Relaxed crystal structures

ZnPtF6 (R-3), relaxed in PBE0:
{"group": "R-3", "cell": {"a": 5.13, "c": 13.72}, "sites": [["Zn", "3a", 0, 0, 0], ["Pt", "3b", 0, 0, 0.5], ["F", "18f", -0.011, 0.3663, 0.7518]]}

BePtF6 (R-3), relaxed in r2SCAN:
{"group": "R-3", "cell": {"a": 4.715, "c": 12.693}, "sites": [["Be", "3a", 0, 0, 0], ["Pt", "3b", 0, 0, 0.5], ["F", "18f", 0.0215, 0.3702, 0.7452]]}
